Relaxed structures: I41/a CaMoO4(001) on Fd-3m MgIn2S4(100)

2 cells of CaMoO4(001) on 1 of MgIn2S4(100), with [1-10] along [011]; the film is strained by +3.3% and +3.3% in the plane and −2.4% along its normal. The learned potential PET-MAD placed the film on the substrate, for up to three pairs of terminations. DFT then relaxed up to 6 Å on each side of the interface, with the rest of the substrate held and the rest of the film rigid, and the same atoms of each slab alone.

The interface (14 Ca, 14 In, 7 Mg, 14 Mo, 56 O and 28 S atoms), relaxed in r2SCAN+rVV10:
133
Lattice="7.6116 0 0 0 7.6116 0 0 0 53.76" pbc="T T F"
S 5.643 0.516 7.338
S 2.024 3.241 7.785
In 3.841 1.773 8.11
Mg 6.57 0.063 9.476
In 1.961 3.844 10.227
S 3.935 5.583 10.228
S 7.596 5.63 10.482
S 3.897 1.944 10.645
S 7.507 2.088 10.59
In 5.653 3.881 10.842
Mg 3.842 7.392 11.884
S 1.859 3.844 12.972
In 0.074 1.936 13.173
In 0.106 5.737 13.166
S 5.882 7.595 13.248
S 1.84 0.024 13.254
S 5.902 3.853 13.318
Mg 3.806 3.806 14.524
S 0 1.8 15.797
S 0 5.811 15.797
In 1.903 0 15.87
In 5.709 0 15.87
S 3.806 1.8 15.943
S 3.806 5.811 15.943
Mg 0 3.806 17.216
S 2.006 0 18.488
S 5.606 0 18.488
In 3.806 1.903 18.561
S 2.006 3.806 18.634
S 5.606 3.806 18.634
In 3.806 5.709 18.561
Mg 0 0 19.907
S 3.821 2.032 21.189
S 7.49 2.056 21.194
In 1.865 3.801 21.227
S 3.756 5.664 21.21
In 5.626 3.913 21.302
S 7.577 5.614 21.322
Mg 4.019 0.058 22.675
In 7.409 1.862 23.694
S 1.763 0.073 23.779
S 1.714 3.657 23.772
S 5.752 3.879 24.03
In 0.064 5.666 23.974
S 5.919 7.543 24.302
Mg 3.512 4.061 25.637
In 2.246 0.093 26.264
S 1.466 5.423 26.438
S 3.767 1.883 26.504
O 4.447 4.609 27.485
O 0.623 0.503 27.799
O 7.559 3.232 28.118
O 3.642 7.153 28.204
Mo 4.122 5.612 28.877
Mo 0.315 1.781 28.984
Ca 0.355 5.425 28.978
Ca 4.132 1.637 29.144
O 2.681 5.002 29.779
O 5.686 5.851 29.751
O 6.434 1.294 29.879
O 1.853 2.022 29.902
O 4.624 3.277 30.724
O 0.821 7.017 30.708
O 3.729 0.039 30.838
O 7.531 3.892 30.787
Ca 2.254 3.582 31.68
Mo 6.06 3.565 31.732
Ca 6.062 7.342 31.671
Mo 2.23 7.355 31.745
O 1.874 1.213 32.683
O 6.38 2.093 32.679
O 5.698 5.041 32.664
O 2.561 5.877 32.682
O 4.475 0.199 33.49
O 3.81 3.106 33.485
O 0.669 4.005 33.49
O 0.004 6.912 33.485
Ca 0.333 1.654 34.465
Mo 4.14 1.654 34.464
Mo 0.334 5.46 34.464
Ca 4.139 5.46 34.465
O 2.687 1.326 35.443
O 5.594 1.99 35.438
O 6.492 5.132 35.443
O 1.788 5.796 35.438
O 7.496 0.087 36.248
O 0.785 3.226 36.243
O 3.69 3.892 36.248
O 4.591 7.032 36.243
Mo 2.237 3.557 37.223
Ca 6.044 3.558 37.221
Ca 2.238 7.364 37.221
Mo 6.042 7.363 37.223
O 5.714 1.204 38.203
O 2.571 2.103 38.197
O 1.908 5.009 38.203
O 6.377 5.908 38.197
O 0.669 0.199 39.005
O 0.004 3.106 38.999
O 4.475 4.005 39.005
O 3.81 6.912 38.999
Mo 0.334 1.654 39.979
Ca 4.139 1.654 39.979
Ca 0.333 5.46 39.979
Mo 4.14 5.46 39.979
O 6.492 1.326 40.957
O 1.788 1.99 40.953
O 2.687 5.132 40.957
O 5.594 5.796 40.953
O 3.69 0.089 41.785
O 4.591 3.221 41.783
O 7.496 3.895 41.785
O 0.785 7.027 41.783
Ca 2.236 3.558 42.779
Mo 6.043 3.557 42.752
Mo 2.237 7.363 42.752
Ca 6.041 7.364 42.779
O 1.938 1.245 43.689
O 6.343 2.063 43.69
O 5.744 5.051 43.689
O 2.537 5.869 43.69
O 4.431 0.084 44.586
O 3.847 3.227 44.583
O 0.626 3.89 44.586
O 0.041 7.033 44.583
Ca 0.331 1.656 45.383
Ca 4.136 5.462 45.383
Mo 4.133 1.655 45.465
Mo 0.327 5.461 45.465
O 2.695 1.454 46.433
O 5.567 1.857 46.438
O 6.501 5.259 46.433
O 1.762 5.663 46.438

The strained slab of I41/a CaMoO4(001) alone (14 Ca, 14 Mo and 56 O atoms), relaxed in r2SCAN+rVV10:
84
Lattice="7.6116 0 0 0 7.6116 0 0 0 32" pbc="T T F"
O 0.514 0.234 6.785
O 0.111 3.104 6.784
O 4.32 4.04 6.785
O 3.917 6.91 6.784
Mo 0.311 1.669 7.758
Ca 4.116 1.669 7.839
Ca 0.31 5.474 7.839
Mo 4.117 5.475 7.758
O 6.352 1.378 8.639
O 1.883 1.96 8.636
O 2.546 5.184 8.639
O 5.689 5.766 8.636
O 3.709 0.065 9.533
O 4.526 3.274 9.53
O 7.515 3.87 9.533
O 0.72 7.079 9.53
Ca 2.213 3.571 10.441
Ca 6.019 7.377 10.441
Mo 6.02 3.572 10.469
Mo 2.214 7.378 10.469
O 1.879 1.219 11.438
O 6.356 2.12 11.438
O 5.684 5.024 11.438
O 2.55 5.926 11.438
O 4.451 0.216 12.268
O 3.787 3.122 12.262
O 0.646 4.021 12.268
O 7.593 6.928 12.262
Ca 0.31 1.67 13.242
Mo 4.117 1.67 13.242
Mo 0.311 5.476 13.242
Ca 4.116 5.476 13.242
O 2.664 1.343 14.22
O 5.571 2.006 14.216
O 6.469 5.149 14.22
O 1.765 5.812 14.216
O 7.473 0.103 15.026
O 0.762 3.242 15.021
O 3.667 3.909 15.026
O 4.568 7.048 15.021
Mo 2.213 3.573 16
Ca 6.021 3.574 15.999
Ca 2.215 7.38 15.999
Mo 6.019 7.379 16
O 5.691 1.22 16.98
O 2.548 2.119 16.975
O 1.885 5.026 16.98
O 6.354 5.925 16.975
O 0.646 0.216 17.782
O 7.593 3.122 17.777
O 4.451 4.021 17.782
O 3.787 6.928 17.777
Mo 0.311 1.67 18.756
Ca 4.116 1.67 18.757
Ca 0.31 5.476 18.757
Mo 4.117 5.476 18.756
O 6.469 1.343 19.735
O 1.765 2.006 19.73
O 2.664 5.149 19.735
O 5.571 5.812 19.73
O 3.667 0.105 20.562
O 4.568 3.237 20.56
O 7.472 3.911 20.562
O 0.762 7.043 20.56
Mo 6.019 3.573 21.529
Mo 2.214 7.379 21.529
Ca 2.212 3.575 21.557
Ca 6.018 7.38 21.557
O 1.915 1.262 22.466
O 6.32 2.08 22.467
O 5.721 5.067 22.466
O 2.514 5.886 22.467
O 4.408 0.1 23.363
O 3.824 3.243 23.361
O 0.603 3.906 23.363
O 0.018 7.049 23.361
Ca 0.308 1.672 24.16
Mo 4.11 1.671 24.242
Mo 0.304 5.477 24.242
Ca 4.113 5.478 24.16
O 2.672 1.47 25.211
O 5.544 1.874 25.216
O 6.477 5.276 25.211
O 1.738 5.68 25.216
